Relaxed structures from a DFT study of interstitial O in a stack of amorphous Al2O3 between TaN(001) electrodes

They can include metastable forms and reference structures, such as a clean host or a free molecule. Learned potentials proposed many of the starting structures, and made any amorphous part.

A periodic cell (Al74N65O112Ta65), relaxed in r2SCAN:
316
Lattice="11.2093 0 0 0 11.2093 0 0.1236 -0.2526 26.5632" pbc="T T T"
N 6.168 4.563 0.002
N 7.065 0.3 0.142
Ta 6.552 2.425 0.124
Ta 10.87 3.063 0.103
N 1.827 3.633 0.085
Ta 8.344 5.059 0.07
Ta 5.813 6.688 0.115
N 9.591 9.709 0.071
Ta 4.977 10.904 0.142
Ta 9.275 0.66 0.19
Ta 1.985 1.447 0.187
Ta 3.976 4.153 0.223
Ta 1.463 5.804 0.175
Ta 9.983 7.498 0.168
Ta 3.157 8.259 0.213
Ta 0.491 10.283 0.213
Ta 8.688 2.959 1.995
Ta 10.272 5.484 2.007
N 7.61 9.259 2.02
Ta 7.825 7.108 2.145
Ta 5.37 8.888 2.146
N 2.592 1.554 2.21
Ta 4.589 2.062 2.151
Ta 5.995 4.411 2.245
Ta 3.374 6.307 2.167
N 0.556 9.744 2.236
Ta 9.659 9.93 2.218
N 4.686 11.018 2.2
N 9.007 0.841 2.341
N 10.739 3.344 2.298
Ta 1.628 3.441 2.257
N 1.276 5.538 2.305
N 5.601 6.649 2.27
N 9.984 7.679 2.328
Ta 1.029 7.76 2.268
N 3.165 8.569 2.313
Ta 2.433 10.682 2.255
Ta 6.936 0.147 2.363
Ta 11.144 1.178 2.365
N 6.73 2.331 2.365
N 3.764 4.146 2.359
N 8.13 4.986 2.365
Ta 7.308 9.381 4.18
Ta 2.031 1.463 4.306
N 10.481 5.419 4.263
Ta 0.411 10.321 4.308
N 4.282 1.877 4.422
N 8.652 2.807 4.36
Ta 4.073 4.001 4.441
N 6.16 4.709 4.405
Ta 1.406 5.952 4.409
N 3.59 6.238 4.396
Ta 5.72 6.877 4.396
N 7.809 7.176 4.424
Ta 2.929 8.369 4.42
Ta 4.921 11.06 4.352
Ta 9.127 0.605 4.499
Ta 6.469 2.481 4.532
N 1.787 3.675 4.504
Ta 9.941 7.46 4.515
N 0.777 8.127 4.468
N 5.146 8.942 4.459
N 9.506 9.639 4.486
N 2.649 10.566 4.475
N 6.999 0.323 4.648
Ta 10.771 3.343 4.555
Ta 8.341 4.998 4.581
N 11.152 1.193 4.713
N 7.397 9.314 6.226
N 2.311 1.477 6.531
Ta 10.261 5.328 6.538
N 1.193 5.708 6.527
N 5.585 6.658 6.513
N 3.292 8.526 6.501
Ta 8.661 2.983 6.614
N 10.843 3.147 6.643
N 3.835 4.266 6.564
Ta 6.009 4.39 6.605
Ta 3.299 6.371 6.602
Ta 1.046 7.965 6.639
N 0.378 10.062 6.558
Ta 4.413 2.078 6.721
N 6.629 2.208 6.651
N 8.044 5.079 6.723
Ta 7.817 7.261 6.686
N 10.055 7.558 6.701
N 4.783 11.052 6.654
N 9.148 0.735 6.762
Ta 1.777 3.588 6.78
Ta 5.404 8.9 6.79
Ta 9.403 9.703 6.81
Ta 2.552 10.536 6.828
Ta 7.001 0.087 6.933
Ta 0.193 1.011 6.936
Ta 1.443 5.835 8.631
Ta 5.719 6.867 8.596
Ta 10.943 3.308 8.733
Ta 3.905 4.152 8.748
Ta 3.089 8.501 8.678
Ta 6.414 2.436 8.766
N 8.622 2.969 8.838
N 6.046 4.635 8.798
Ta 8.113 5.288 8.785
N 3.567 6.348 8.773
Ta 9.697 7.66 8.822
Ta 0.536 10.266 8.796
Ta 8.989 0.576 8.918
Ta 2.099 1.706 8.89
N 10.389 5.448 8.86
N 0.9 8.002 8.934
Ta 4.931 11.056 8.887
N 4.293 1.973 8.972
N 1.796 3.799 9.026
N 5.174 8.906 9.033
Ta 7.344 9.374 9.033
N 9.597 9.785 9.087
N 2.678 10.695 9.123
N 6.946 0.337 9.19
N 11.139 1.161 9.171
N 7.56 7.169 9.634
O 6.611 2.757 10.848
Al 8.539 3 10.832
O 10.655 3.425 10.835
O 1.2 5.917 10.832
O 9.197 1.262 10.919
O 3.89 4.444 10.921
O 8.559 4.902 10.895
Al 10.526 5.368 10.912
O 10.252 7.351 10.873
Al 0.914 7.902 10.875
O 2.944 8.476 10.935
O 1.683 1.737 11.01
O 0.862 9.879 11.035
Al 2.774 10.386 11.02
O 4.605 10.858 10.997
Al 11.039 1.587 11.101
O 7.5 9.321 11.174
Al 7.233 7.595 11.311
Al 5.23 3.546 11.689
Al 2.493 5.107 11.843
O 5.67 7.634 12.13
Al 5.314 0.558 12.307
Al 3.954 7.788 12.293
O 4.364 2.113 12.379
O 2.632 0.013 12.614
O 7.122 0.353 12.617
Al 2.51 1.923 12.579
O 11.098 0.639 12.714
O 8.587 3.148 12.655
O 10.267 5.637 12.706
O 0.637 7.974 12.697
Al 0.206 10.023 12.749
Al 8.083 10.031 12.652
Al 8.602 5.003 12.775
O 8.023 6.907 12.765
Al 10.031 7.486 12.831
O 9.736 9.405 12.768
O 1.991 3.797 12.914
O 5.911 4.557 12.923
O 2.885 6.506 12.862
Al 8.034 1.68 13.361
O 3.357 8.845 13.589
Al 6.546 7.581 13.751
Al 1.929 7.822 13.907
O 4.906 0.029 14.002
O 7.505 9.07 14.123
Al 3.261 10.507 14.09
O 1.726 1.762 14.291
Al 11.03 1.271 14.368
O 6.702 2.26 14.42
Al 6.568 4.015 14.389
O 1.041 9.702 14.411
O 9.111 0.781 14.454
O 8.126 4.859 14.481
Al 1.266 3.788 14.58
O 5.181 7.313 14.675
O 9.976 7.57 14.743
O 10.803 2.973 14.794
Al 5.645 1.084 15.204
Al 8.528 8.336 15.437
O 1.585 7.143 15.488
O 2.832 11.04 15.721
Al 11.073 6.53 15.75
Al 2.662 1.678 15.905
O 2.48 3.519 15.861
Al 8.586 0.179 16.014
O 11.249 0.469 15.978
O 4.453 2.096 15.986
O 6.092 4.685 15.999
O 7.436 7.004 15.951
Al 10.201 4.018 16.087
Al 5.436 6.479 16.128
Al 1.224 10.354 16.066
Al 7.907 5.254 16.222
O 3.886 5.608 16.17
O 6.785 0.221 16.261
Al 4.141 3.885 16.498
O 8.858 9.719 16.543
O 8.475 3.564 16.629
O 9.629 5.687 16.651
Al 2.508 6.334 16.815
O 9.26 1.124 17.349
O 1.812 1.488 17.49
Al 11.154 1.528 17.475
O 11.182 7.261 17.491
O 10.977 3.324 17.558
O 1.004 9.744 17.737
O 5.533 7.061 17.784
Al 8.191 2.412 17.887
O 2.939 7.677 17.889
Al 6.172 0.189 17.983
O 6.502 1.979 18.144
O 4.227 3.803 18.243
O 1.937 5.314 18.167
Al 9.709 6.525 18.302
O 4.867 10.344 18.295
O 8.547 7.946 18.428
Al 1.284 8.07 18.357
Al 8.731 9.676 18.365
O 8.059 5.647 18.647
Al 0.565 4.391 18.715
Al 7.004 7.139 18.717
O 7.488 10.788 19.019
O 11.17 1.059 19.239
Al 2.409 1.573 19.166
Al 4.369 7.568 19.185
Al 5.403 2.865 19.276
Al 0.526 10.537 19.33
O 4.17 1.505 19.425
O 10.12 9.778 19.362
O 8.838 2.88 19.477
O 1.739 3.245 19.533
Al 3.124 4.631 19.473
O 10.652 5.548 19.532
O 2.259 -0.171 19.654
Al 3.953 10.405 19.75
O 6.356 4.247 19.896
Al 8.07 4.436 19.956
O 4.133 5.992 19.983
O 6.121 7.965 19.974
O 1.11 7.737 20.055
O 3.483 8.758 20.284
Al 9.945 1.771 20.402
Al 7.389 0.059 20.878
O 6.38 1.752 20.907
O 4.138 3.589 20.854
O 9.175 0.364 21.079
Al 5.242 5.037 21.077
O 1.693 5.134 21.091
Al 0.189 6.483 21.092
O 0.558 10.083 21.133
O 4.703 -0.2 21.238
Al 9.82 9.66 21.166
O 2.4 1.644 21.342
Al 4.354 1.669 21.27
O 10.879 2.965 21.309
Al 1.48 3.285 21.371
Al 2.002 8.663 21.375
O 7.89 9.466 21.355
O 8.566 4.898 21.532
O 10.183 7.822 21.49
Al 6.747 8.02 21.703
O 6.172 6.297 21.846
Al 1.641 0.123 21.87
Al 9.759 3.896 22.446
O 10.9 5.341 22.627
O 1.489 7.396 22.583
O 2.626 10.065 22.626
O 6.881 0.104 22.728
O 8.534 2.569 22.713
Al 6.651 2.262 22.767
O 6.19 4.114 22.824
O 5.376 8.699 22.765
Al 1.974 5.416 22.918
Al 7.519 5.562 22.898
O 7.981 7.295 22.931
Al 5.221 10.502 22.858
O 0.466 0.824 22.988
O 4.845 1.74 22.962
O 3.759 5.816 23.031
O 1.787 3.554 23.099
Al 9.557 7.914 23.142
O 9.813 9.753 23.117
Al 8.2 10.514 23.578
Al 4.545 7.392 23.67
Al 4.958 4.783 23.919
Al 1.047 2.206 24.025
O 8.772 4.901 24.2
Al 10.87 10.96 24.155
O 10.659 3.088 24.324
Al 10.634 5.366 24.443
O 9.18 0.504 24.493
Al 8.766 2.321 24.471
O 5.705 6.294 24.541
O 10.505 7.281 24.489
Al 1.201 7.721 24.461
Al 2.791 10.134 24.498
O 4.54 10.826 24.487
O 2.491 1.214 24.597
Al 4.225 1.73 24.605
O 6.915 2.132 24.595
O 1.358 5.822 24.584
O 3.142 8.215 24.553
O 7.555 9.325 24.602
O 0.921 9.655 24.585
O 4.142 3.541 24.748
N 0.162 0.761 25.767
N 8.83 2.598 26.338
N 10.652 5.068 26.325
N 4.493 1.618 26.515
N 3.733 5.957 26.512
N 8.011 6.97 26.482
N 1.109 7.764 26.515
N 5.341 8.514 26.451
Ta 7.418 9.102 26.493
N 2.83 10.269 26.518

A periodic cell (Al74N65O112Ta65), relaxed in r2SCAN:
316
Lattice="11.2093 0 0 0 11.2093 0 0.1236 -0.2526 26.5632" pbc="T T T"
N 9.602 9.72 0.036
N 7.065 0.305 0.126
Ta 10.882 3.051 0.129
N 1.795 3.617 0.08
Ta 8.372 5.094 0.078
Ta 5.875 6.778 0.095
Ta 10.032 7.482 0.135
Ta 4.971 10.908 0.123
Ta 9.269 0.683 0.162
Ta 1.982 1.424 0.182
Ta 6.572 2.39 0.19
Ta 1.472 5.819 0.209
Ta 3.137 8.218 0.168
Ta 0.505 10.268 0.189
Ta 3.873 4.184 0.264
Ta 8.662 2.946 2.02
Ta 10.274 5.473 2.013
N 7.621 9.279 1.994
Ta 4.593 2.049 2.138
Ta 7.793 7.128 2.12
Ta 5.384 8.857 2.137
N 2.596 1.538 2.199
Ta 6.012 4.389 2.166
Ta 3.381 6.275 2.185
N 5.586 6.621 2.247
N 0.57 9.731 2.224
Ta 9.674 9.919 2.189
Ta 2.445 10.664 2.243
N 4.699 10.992 2.18
N 9.007 0.818 2.327
N 10.723 3.325 2.31
Ta 1.632 3.43 2.269
N 1.263 5.523 2.34
Ta 1.025 7.746 2.28
N 9.976 7.658 2.32
N 3.171 8.538 2.28
Ta 6.936 0.138 2.362
Ta 11.142 1.162 2.362
N 6.718 2.301 2.421
N 3.775 4.116 2.401
N 8.134 4.998 2.375
Ta 7.314 9.36 4.166
Ta 2.037 1.448 4.301
N 8.653 2.787 4.349
N 10.457 5.412 4.272
Ta 0.414 10.313 4.297
N 4.291 1.86 4.39
N 6.144 4.672 4.351
Ta 1.397 5.938 4.43
N 3.592 6.223 4.404
Ta 5.739 6.849 4.38
N 7.828 7.154 4.406
Ta 2.927 8.355 4.401
N 5.146 8.914 4.448
Ta 4.923 11.049 4.352
Ta 9.127 0.599 4.499
N 1.782 3.66 4.515
Ta 4.066 3.985 4.498
Ta 9.951 7.464 4.538
N 0.78 8.122 4.477
N 9.511 9.634 4.476
N 2.653 10.548 4.465
N 7.002 0.306 4.646
Ta 6.47 2.469 4.559
Ta 10.771 3.333 4.557
Ta 8.317 4.966 4.59
N 11.157 1.184 4.711
N 7.39 9.306 6.212
N 2.322 1.46 6.519
Ta 10.262 5.327 6.546
N 1.2 5.693 6.55
N 5.591 6.652 6.506
N 3.292 8.523 6.491
Ta 8.668 2.977 6.605
N 10.843 3.141 6.644
N 3.826 4.258 6.603
Ta 6.007 4.398 6.615
Ta 3.298 6.378 6.599
Ta 1.044 7.963 6.647
N 0.381 10.059 6.555
N 4.791 11.045 6.641
Ta 4.428 2.068 6.678
N 6.643 2.202 6.666
N 8.051 5.076 6.736
Ta 7.816 7.26 6.683
N 10.058 7.555 6.717
N 9.154 0.727 6.761
Ta 1.77 3.56 6.79
Ta 5.401 8.896 6.784
Ta 9.4 9.696 6.806
Ta 2.558 10.526 6.833
Ta 7.01 0.076 6.934
Ta 0.2 1.005 6.936
Ta 1.443 5.836 8.644
Ta 5.732 6.867 8.598
Ta 10.93 3.311 8.736
Ta 3.091 8.492 8.686
Ta 6.417 2.448 8.767
N 8.619 2.972 8.838
Ta 3.875 4.18 8.762
N 6.036 4.634 8.799
Ta 8.115 5.291 8.795
N 3.574 6.352 8.772
Ta 9.695 7.66 8.83
Ta 0.544 10.262 8.8
Ta 8.994 0.576 8.921
Ta 2.113 1.703 8.892
N 4.306 1.992 8.931
N 10.388 5.448 8.863
N 0.901 8 8.939
Ta 4.944 11.034 8.884
N 1.776 3.792 9.029
N 5.178 8.899 9.03
Ta 7.347 9.377 9.045
N 9.604 9.786 9.081
N 2.69 10.694 9.121
N 6.949 0.345 9.185
N 11.147 1.166 9.166
N 7.559 7.175 9.646
O 6.603 2.767 10.844
Al 8.538 3.003 10.841
O 10.65 3.429 10.833
O 1.196 5.917 10.834
O 9.199 1.267 10.901
O 3.87 4.445 10.921
O 8.556 4.904 10.899
Al 10.521 5.37 10.923
O 10.25 7.35 10.869
Al 0.918 7.903 10.885
O 2.962 8.469 10.945
O 1.683 1.747 11.005
O 0.868 9.881 11.03
Al 2.792 10.372 11.021
O 4.623 10.872 10.983
Al 11.041 1.593 11.103
O 7.499 9.336 11.172
Al 7.233 7.607 11.327
Al 5.217 3.55 11.693
Al 2.478 5.11 11.867
O 5.682 7.633 12.146
Al 5.314 0.571 12.31
Al 3.968 7.771 12.338
O 4.352 2.117 12.372
O 2.649 0.009 12.597
O 7.126 0.376 12.616
Al 2.496 1.926 12.584
O 11.088 0.655 12.711
O 8.594 3.151 12.66
O 10.268 5.639 12.712
O 0.629 7.98 12.694
Al 0.199 10.038 12.747
Al 8.077 10.047 12.659
Al 8.603 5.006 12.796
O 8.041 6.917 12.765
Al 10.023 7.495 12.837
O 9.731 9.418 12.755
O 1.96 3.803 12.929
O 5.879 4.565 12.924
O 2.867 6.509 12.875
Al 8.023 1.7 13.39
O 3.356 8.852 13.598
Al 6.57 7.559 13.789
Al 1.909 7.859 13.924
O 4.915 0.041 14.003
O 7.503 9.08 14.121
Al 3.271 10.516 14.083
O 1.724 1.715 14.266
Al 11.046 1.297 14.376
O 6.682 2.283 14.42
Al 6.532 4.041 14.4
O 1.033 9.708 14.4
O 9.11 0.804 14.459
O 8.078 4.886 14.482
Al 1.241 3.897 14.611
O 5.158 7.28 14.643
O 9.973 7.589 14.736
O 10.835 2.989 14.88
Al 5.652 1.091 15.218
Al 8.53 8.356 15.44
O 1.577 7.168 15.495
Al 11.069 6.549 15.748
O 2.839 11.031 15.708
Al 2.67 1.683 15.848
O 2.504 3.515 15.807
O 7.414 7.028 15.913
Al 8.617 0.201 16.03
O 11.216 0.465 15.974
O 4.457 2.09 16.005
O 6.066 4.695 16.016
Al 5.39 6.488 16.126
Al 1.22 10.373 16.059
Al 10.232 4.023 16.198
O 3.858 5.609 16.182
O 6.808 0.255 16.276
Al 7.891 5.261 16.259
Al 4.135 3.889 16.516
O 8.485 3.57 16.621
O 9.625 5.704 16.621
O 8.857 9.73 16.553
Al 2.464 6.31 16.828
O 9.262 1.158 17.361
O 1.811 1.475 17.409
Al 11.167 1.577 17.466
O 11.157 7.281 17.474
O 10.984 3.367 17.684
O 0.996 9.745 17.715
O 5.488 7.108 17.773
Al 8.192 2.44 17.891
O 2.915 7.657 17.894
Al 6.19 0.233 17.998
O 1.889 5.269 18.131
O 6.501 2.028 18.163
O 4.225 3.81 18.263
Al 9.696 6.527 18.282
Al 1.262 8.074 18.341
O 4.895 10.382 18.307
O 8.524 7.929 18.424
Al 8.732 9.664 18.372
O 7.93 5.6 18.495
Al 6.968 7.136 18.678
Al 2.475 1.541 19.041
Al 0.572 4.44 18.983
O 7.504 10.801 19.031
O 11.155 1.032 19.192
Al 4.324 7.535 19.197
Al 5.398 2.904 19.322
Al 0.54 10.541 19.306
O 10.121 9.771 19.362
O 4.199 1.518 19.458
O 8.781 2.916 19.506
O 1.805 3.112 19.494
Al 3.076 4.639 19.461
O 10.505 5.588 19.54
O 2.289 -0.163 19.589
Al 3.978 10.417 19.762
Al 7.934 4.479 19.905
O 6.226 4.317 20.042
O 4.079 5.991 20.023
O 1.126 7.77 20.034
O 6.176 7.922 20
Al 9.958 1.761 20.332
O 3.523 8.77 20.293
O 1.478 5.037 20.72
Al 7.407 0.104 20.868
O 6.413 1.771 20.883
O 3.998 3.58 20.948
O 9.192 0.388 21.084
O 0.567 10.119 21.11
O 10.912 2.96 21.218
Al 0.308 6.495 21.19
Al 9.869 9.655 21.169
O 4.72 -0.184 21.269
Al 4.275 1.677 21.307
Al 1.57 3.296 21.333
Al 5.023 5.062 21.348
O 2.41 1.59 21.444
Al 2.018 8.674 21.357
O 7.892 9.544 21.432
O 8.457 4.989 21.464
O 10.18 7.838 21.457
Al 6.806 8.076 21.698
Al 1.618 0.11 21.921
O 6.047 6.413 22.005
Al 9.724 3.957 22.149
O 1.366 7.503 22.521
O 10.773 5.313 22.605
O 2.626 10.049 22.627
Al 6.686 2.273 22.666
O 8.587 2.633 22.677
O 6.888 0.208 22.768
O 6.256 4.125 22.809
O 3.814 5.746 22.813
O 5.445 8.71 22.794
Al 7.489 5.601 22.914
O 8.034 7.304 22.927
Al 5.254 10.489 22.872
O 0.406 0.797 22.999
O 4.863 1.803 22.977
O 1.797 3.45 23.109
Al 9.652 7.855 23.127
O 9.836 9.729 23.151
Al 4.877 7.07 23.378
Al 8.226 10.537 23.517
Al 2.806 4.721 23.78
Al 0.982 2.129 24.034
Al 10.845 10.928 24.178
O 8.68 4.814 24.309
Al 1.298 7.586 24.323
Al 8.815 2.525 24.45
O 10.721 3.131 24.441
Al 10.687 5.208 24.401
O 9.15 0.58 24.469
O 5.9 6.105 24.549
O 10.592 7.169 24.477
Al 2.808 9.973 24.468
O 4.507 10.848 24.472
O 2.46 1.281 24.626
Al 4.179 1.684 24.58
O 6.84 2.482 24.578
Al 5.877 4.212 24.574
O 1.518 5.686 24.61
O 3.126 8.128 24.555
O 7.54 9.394 24.585
O 0.928 9.646 24.606
O 4.099 3.703 24.66
N 0.161 0.767 25.761
N 10.671 5.068 26.332
N 8.817 2.619 26.352
N 8.072 7.003 26.443
N 5.339 8.541 26.439
N 4.503 1.67 26.473
N 6.243 4.31 26.462
N 3.777 5.968 26.532
N 1.117 7.741 26.537
Ta 7.447 9.109 26.455
N 2.843 10.251 26.511

A periodic cell (Al74N65O112Ta65), relaxed in r2SCAN:
316
Lattice="11.2093 0 0 0 11.2093 0 0.1236 -0.2526 26.5632" pbc="T T T"
N 1.78 3.616 0.041
N 7.053 0.309 0.135
Ta 10.882 3.055 0.126
Ta 8.375 5.093 0.101
Ta 1.493 5.808 0.148
Ta 5.866 6.779 0.09
N 9.589 9.738 0.073
Ta 4.96 10.894 0.129
Ta 9.269 0.695 0.191
Ta 1.988 1.425 0.186
Ta 6.566 2.407 0.205
Ta 3.825 4.205 0.184
Ta 9.996 7.502 0.166
Ta 3.138 8.22 0.16
Ta 0.488 10.284 0.215
Ta 8.649 2.959 2.033
Ta 10.274 5.488 2.016
N 7.617 9.293 2.013
Ta 7.779 7.149 2.147
Ta 5.37 8.852 2.127
N 2.594 1.545 2.211
Ta 4.597 2.036 2.155
Ta 1.629 3.438 2.249
Ta 6.019 4.378 2.175
Ta 3.382 6.276 2.154
N 5.581 6.609 2.238
N 0.571 9.733 2.24
Ta 9.676 9.929 2.223
N 4.689 10.983 2.188
N 9 0.828 2.339
N 10.713 3.34 2.298
N 3.779 4.111 2.336
N 1.268 5.527 2.291
Ta 1.025 7.747 2.283
N 9.97 7.674 2.332
N 3.163 8.539 2.28
Ta 2.44 10.673 2.252
Ta 6.929 0.143 2.367
Ta 11.141 1.174 2.373
N 6.717 2.298 2.435
N 8.127 5.018 2.371
Ta 7.312 9.365 4.179
Ta 2.03 1.456 4.305
N 6.154 4.677 4.348
N 10.468 5.411 4.271
Ta 0.417 10.313 4.308
N 4.28 1.871 4.405
N 8.652 2.796 4.365
Ta 1.397 5.941 4.405
N 3.589 6.224 4.384
Ta 5.736 6.843 4.378
N 7.82 7.165 4.421
Ta 2.929 8.352 4.403
N 5.149 8.914 4.446
Ta 4.919 11.056 4.353
Ta 9.117 0.594 4.495
Ta 10.776 3.328 4.545
N 1.78 3.667 4.498
Ta 4.067 3.999 4.455
Ta 9.943 7.463 4.524
N 0.778 8.122 4.476
N 9.509 9.633 4.494
N 2.653 10.55 4.472
Ta 6.467 2.472 4.573
Ta 8.327 4.984 4.584
N 6.997 0.31 4.656
N 11.147 1.179 4.714
N 7.39 9.309 6.222
N 2.314 1.47 6.528
Ta 10.258 5.313 6.543
N 1.189 5.702 6.531
N 5.584 6.647 6.5
N 3.293 8.516 6.49
Ta 8.672 2.982 6.617
N 10.842 3.127 6.635
N 3.815 4.249 6.573
Ta 5.992 4.393 6.598
Ta 3.295 6.366 6.596
Ta 1.047 7.964 6.636
N 0.374 10.052 6.559
N 4.785 11.042 6.649
Ta 4.423 2.068 6.687
N 6.642 2.204 6.676
N 8.037 5.071 6.723
Ta 7.811 7.257 6.682
N 10.055 7.545 6.703
N 9.146 0.724 6.769
Ta 1.761 3.574 6.785
Ta 5.397 8.889 6.783
Ta 9.399 9.69 6.815
Ta 2.553 10.524 6.824
Ta 7.001 0.076 6.94
Ta 0.194 0.995 6.937
Ta 1.444 5.822 8.634
Ta 5.723 6.864 8.59
Ta 10.932 3.312 8.731
Ta 3.888 4.166 8.749
Ta 3.084 8.496 8.676
Ta 6.413 2.438 8.769
N 8.62 2.968 8.841
N 6.037 4.629 8.788
Ta 8.113 5.282 8.782
N 3.569 6.348 8.767
Ta 9.698 7.656 8.82
Ta 0.538 10.259 8.796
Ta 8.991 0.566 8.925
Ta 2.103 1.7 8.885
N 4.299 1.979 8.939
N 10.387 5.445 8.864
N 0.897 7.992 8.931
Ta 4.938 11.035 8.884
N 1.786 3.787 9.03
N 5.174 8.897 9.03
Ta 7.343 9.374 9.039
N 9.599 9.78 9.092
N 2.682 10.693 9.12
N 6.946 0.338 9.194
N 11.141 1.163 9.166
N 7.558 7.167 9.627
O 6.609 2.761 10.846
Al 8.541 3.001 10.84
O 10.652 3.423 10.836
O 1.196 5.913 10.831
O 9.198 1.263 10.917
O 3.888 4.444 10.917
O 8.555 4.9 10.899
Al 10.517 5.366 10.918
O 10.249 7.348 10.873
Al 0.908 7.898 10.876
O 2.942 8.476 10.932
O 1.686 1.727 11.007
O 0.861 9.877 11.034
Al 2.774 10.387 11.018
O 4.608 10.862 10.993
Al 11.042 1.586 11.099
O 7.501 9.322 11.178
Al 7.233 7.595 11.303
Al 5.23 3.549 11.695
Al 2.489 5.106 11.846
O 5.662 7.637 12.114
Al 5.316 0.56 12.31
Al 3.946 7.786 12.289
O 4.363 2.113 12.377
O 2.639 0.008 12.614
O 7.126 0.356 12.622
Al 2.509 1.92 12.58
O 11.096 0.636 12.713
O 8.585 3.149 12.666
O 10.258 5.638 12.71
O 0.634 7.971 12.697
Al 0.204 10.021 12.75
Al 8.082 10.031 12.662
Al 8.591 5.005 12.788
O 8.015 6.909 12.758
Al 10.026 7.486 12.84
O 9.734 9.403 12.77
O 1.987 3.793 12.91
O 5.913 4.56 12.925
O 2.88 6.506 12.861
Al 8.03 1.684 13.379
O 3.365 8.839 13.594
Al 6.537 7.584 13.725
Al 1.924 7.831 13.915
O 4.912 0.031 14.006
O 7.499 9.059 14.131
Al 3.269 10.505 14.091
O 1.727 1.755 14.286
Al 11.032 1.271 14.368
O 6.694 2.27 14.42
Al 6.562 4.029 14.401
O 1.043 9.696 14.407
O 9.107 0.776 14.463
O 8.107 4.89 14.497
Al 1.268 3.798 14.581
O 5.201 7.288 14.671
O 10.809 2.972 14.798
O 9.961 7.567 14.751
Al 5.65 1.088 15.212
O 1.582 7.148 15.493
Al 8.51 8.323 15.457
O 2.832 11.038 15.717
O 2.497 3.521 15.843
Al 11.07 6.534 15.758
Al 2.67 1.68 15.896
Al 8.597 0.177 16.034
O 11.241 0.464 15.973
O 4.457 2.092 15.996
O 6.08 4.676 16.017
O 7.432 7.005 16.03
Al 10.209 4.018 16.091
Al 5.432 6.479 16.141
Al 1.223 10.355 16.063
O 3.88 5.613 16.178
O 6.796 0.247 16.277
Al 7.901 5.247 16.272
Al 4.153 3.889 16.504
O 8.482 3.549 16.608
O 8.84 9.707 16.564
O 9.637 5.679 16.656
Al 2.503 6.338 16.827
O 9.268 1.135 17.361
O 1.813 1.498 17.472
Al 11.16 1.537 17.465
O 11.175 7.263 17.494
O 10.975 3.333 17.573
O 0.987 9.745 17.723
O 5.496 7.068 17.796
Al 8.192 2.424 17.887
O 2.927 7.679 17.903
Al 6.18 0.226 18
O 6.498 2.02 18.167
O 1.932 5.307 18.167
O 4.234 3.8 18.25
Al 9.709 6.51 18.307
O 4.892 10.367 18.313
Al 1.273 8.08 18.357
Al 8.726 9.656 18.387
O 8.554 7.918 18.476
O 7.996 5.593 18.57
Al 0.56 4.399 18.745
Al 6.99 7.118 18.686
O 7.503 10.805 19.019
Al 2.411 1.561 19.148
O 11.183 1.068 19.224
Al 4.356 7.534 19.216
Al 5.394 2.894 19.331
Al 0.537 10.544 19.327
O 10.125 9.791 19.363
O 4.168 1.514 19.454
O 8.8 2.914 19.49
O 1.749 3.239 19.527
Al 3.138 4.626 19.458
O 10.643 5.567 19.542
O 2.277 -0.187 19.602
Al 3.967 10.41 19.761
Al 7.938 4.447 19.947
O 6.237 4.304 20.04
O 4.099 5.983 20.022
O 6.162 7.923 19.984
O 1.119 7.775 20.06
O 3.521 8.757 20.307
Al 9.952 1.787 20.364
Al 7.413 0.085 20.866
O 6.415 1.75 20.885
O 4.037 3.559 20.905
O 9.192 0.396 21.074
O 1.634 5.144 21.1
Al 0.215 6.515 21.127
O 0.545 10.132 21.135
Al 9.846 9.699 21.173
O 4.698 -0.194 21.271
Al 4.288 1.668 21.302
O 10.887 2.994 21.254
O 7.902 9.521 21.349
O 2.367 1.609 21.358
Al 1.507 3.296 21.356
Al 5.029 5.044 21.378
Al 2.041 8.653 21.389
O 8.494 4.986 21.483
O 10.202 7.873 21.503
Al 6.801 8.084 21.676
Al 1.605 0.12 21.934
O 6.066 6.402 21.984
Al 9.722 3.964 22.262
O 10.799 5.354 22.623
O 1.453 7.388 22.566
O 2.601 10.043 22.633
Al 6.686 2.266 22.675
O 8.584 2.611 22.687
O 6.902 0.171 22.764
O 6.261 4.116 22.8
O 3.808 5.798 22.773
O 5.448 8.706 22.787
Al 2.097 5.408 22.907
Al 7.489 5.614 22.921
O 8.018 7.323 22.895
Al 5.247 10.493 22.881
O 0.442 0.866 23.023
O 4.873 1.746 22.971
O 1.792 3.567 23.084
O 9.813 9.798 23.142
Al 9.591 7.941 23.155
Al 4.91 7.046 23.364
Al 8.22 10.575 23.606
Al 1.057 2.255 24.024
Al 10.861 -0.212 24.187
O 8.716 4.849 24.258
O 10.71 3.137 24.429
Al 10.65 5.303 24.435
Al 1.22 7.696 24.438
O 9.155 0.607 24.505
Al 8.817 2.503 24.468
O 5.945 6.094 24.527
O 10.514 7.261 24.499
Al 2.808 10.006 24.49
O 4.511 10.822 24.487
O 2.472 1.292 24.619
Al 4.193 1.752 24.6
O 6.879 2.471 24.582
Al 5.878 4.2 24.575
O 1.376 5.794 24.558
O 3.07 8.173 24.586
O 7.578 9.359 24.602
O 0.899 9.665 24.601
O 4.25 3.562 24.753
N 0.154 0.758 25.796
N 10.66 5.087 26.344
N 8.819 2.631 26.367
N 5.329 8.531 26.42
N 4.492 1.607 26.529
N 6.263 4.33 26.489
N 3.784 5.98 26.491
N 8.051 6.994 26.468
N 1.094 7.755 26.545
Ta 7.43 9.107 26.488
N 2.825 10.256 26.526
